Relaxed structures: Cd0.9375Mg0.0625Se0.5625Te0.4375/Hg0.5Mg0.5Se0.625Te0.375 on CdS0.4375Te0.5625(001)

Each layer is strained to the substrate's lattice, and an alloy is one quasirandom cell.

Bulk Cd0.9375Mg0.0625Se0.5625Te0.4375, strained in its (001) plane (15 Cd, 1 Mg, 9 Se and 7 Te atoms), relaxed in r2SCAN+rVV10:
32
Lattice="8.8204 0 0 0 8.8204 0 0 0 12.6965" pbc="T T T"
Cd 0.102 4.305 0.8
Cd 4.312 4.311 0.823
Cd 0.002 0.097 0.913
Cd 4.408 0.088 0.932
Se 2.193 0.044 2.412
Se 6.627 0.05 2.409
Se 2.196 4.359 2.424
Te 6.628 4.361 2.421
Cd 2.135 6.615 3.843
Cd 2.205 2.195 3.97
Cd 6.695 6.717 3.954
Cd 6.61 2.101 4.086
Se 4.369 2.125 5.524
Se 0.034 2.165 5.501
Se 0.041 6.654 5.494
Te 4.376 6.693 5.535
Cd 0.005 4.406 6.933
Cd 4.41 4.314 7.016
Cd 0.094 0.007 7.063
Mg 4.276 0.141 7.144
Se 2.221 0.074 8.666
Te 6.598 0.059 8.663
Te 6.642 4.344 8.698
Te 2.183 4.357 8.703
Cd 2.214 6.731 10.184
Cd 6.612 6.623 10.301
Cd 2.202 2.106 10.398
Cd 6.625 2.185 10.506
Se 0.038 2.161 11.949
Se 4.378 2.163 11.957
Te 0.042 6.649 11.955
Te 4.373 6.645 11.967

Bulk Hg0.5Mg0.5Se0.625Te0.375, strained in its (001) plane (8 Hg, 8 Mg, 10 Se and 6 Te atoms), relaxed in r2SCAN+rVV10:
32
Lattice="8.8204 0 0 0 8.8204 0 0 0 12.3279" pbc="T T T"
Mg 4.294 4.384 0.58
Hg 4.444 8.804 0.726
Hg 0.052 4.47 0.841
Hg 0.026 8.791 0.916
Se 2.33 4.409 2.252
Te 6.48 4.484 2.296
Se 2.297 8.815 2.316
Se 6.572 8.815 2.37
Hg 2.291 2.215 3.803
Hg 2.299 6.61 3.827
Hg 6.531 2.214 3.919
Mg 6.433 6.758 3.886
Te 8.785 6.525 5.367
Te 0.043 2.201 5.472
Se 4.371 2.195 5.518
Se 4.437 6.667 5.482
Mg 4.316 4.437 6.808
Mg 4.402 0.02 6.911
Mg 0.138 4.411 7.137
Hg 0.022 8.725 7.087
Te 6.546 4.409 8.477
Se 2.323 4.473 8.455
Se 2.344 8.758 8.464
Se 6.484 8.789 8.488
Mg 2.396 6.627 9.91
Mg 6.449 2.068 9.954
Hg 2.248 2.172 9.964
Mg 6.474 6.719 10.021
Te 0.055 6.662 11.425
Se 4.439 2.205 11.536
Te 8.766 2.188 11.521
Se 4.396 6.57 11.518

A superlattice of the two layers (23 Cd, 14 Hg, 11 Mg, 30 Se and 18 Te atoms), relaxed in r2SCAN:
96
Lattice="8.8204 0 0 0 8.8204 0 0 0 37.5422" pbc="T T T"
Cd 4.358 4.405 0.765
Cd 0.092 4.395 0.89
Cd 4.404 8.814 0.859
Cd 0.032 8.811 0.966
Se 2.24 0.005 2.422
Se 6.608 0.015 2.398
Se 2.252 4.4 2.413
Te 6.604 4.394 2.464
Cd 2.227 2.203 3.93
Cd 2.168 6.609 3.899
Cd 6.686 6.734 4.013
Cd 6.607 2.085 4.063
Se 4.373 2.123 5.523
Se 0.048 2.168 5.471
Se 0.052 6.659 5.521
Te 4.385 6.695 5.606
Cd 0.009 4.395 6.941
Cd 4.417 4.293 7.048
Cd 0.096 0.027 7.074
Mg 4.276 0.162 7.164
Se 2.225 0.082 8.681
Te 6.598 0.065 8.676
Te 6.653 4.338 8.721
Te 2.182 4.354 8.724
Cd 2.224 6.735 10.201
Cd 6.611 6.625 10.316
Cd 2.21 2.106 10.425
Cd 6.626 2.181 10.533
Se 0.043 2.151 11.969
Se 4.382 2.159 11.991
Te 0.045 6.663 11.97
Te 4.377 6.652 11.999
Cd 0.12 4.309 13.494
Cd 8.809 0.098 13.648
Cd 4.298 4.312 13.552
Cd 4.42 0.089 13.677
Se 2.188 0.062 15.142
Te 6.645 4.35 15.106
Se 6.631 0.068 15.175
Se 2.182 4.347 15.161
Cd 2.104 6.633 16.553
Cd 2.169 2.183 16.74
Cd 6.734 6.688 16.654
Cd 6.645 2.147 16.842
Se 4.377 2.195 18.242
Te 4.387 6.551 18.188
Se 0.04 6.655 18.231
Se 0.028 2.18 18.312
Mg 4.264 4.249 19.728
Hg 4.438 0 19.795
Hg 0.041 4.443 19.786
Hg 0.006 8.804 19.868
Se 2.242 0.009 21.336
Se 2.262 4.398 21.304
Te 6.514 4.473 21.315
Se 6.6 0.019 21.39
Hg 2.237 2.201 22.861
Hg 2.262 6.631 22.855
Mg 6.443 6.767 22.881
Hg 6.56 2.222 22.973
Te 8.76 6.522 24.412
Se 4.365 2.181 24.527
Se 4.438 6.655 24.469
Te 0.032 2.216 24.567
Mg 4.32 4.427 25.808
Mg 4.405 8.817 25.918
Hg 0.009 8.715 26.138
Mg 0.139 4.433 26.205
Te 6.53 4.41 27.496
Se 2.34 4.479 27.47
Se 2.352 8.756 27.481
Se 6.46 8.796 27.519
Mg 2.382 6.628 28.921
Mg 6.443 2.079 28.981
Hg 2.256 2.174 28.986
Mg 6.451 6.718 29.029
Te 0.037 6.659 30.422
Te 8.765 2.192 30.535
Se 4.381 6.571 30.519
Se 4.442 2.221 30.567
Mg 4.291 4.407 31.929
Hg 4.438 8.799 32.063
Hg 0.041 4.477 32.187
Hg 0.022 8.784 32.25
Se 2.325 4.44 33.592
Te 6.471 4.504 33.649
Se 2.294 8.805 33.655
Se 6.565 8.792 33.708
Hg 2.324 2.231 35.108
Hg 6.516 2.208 35.233
Hg 2.308 6.616 35.214
Mg 6.447 6.758 35.262
Te 0.051 2.173 36.754
Se 4.443 6.639 36.849
Te 8.793 6.629 36.753
Se 4.377 2.173 36.856
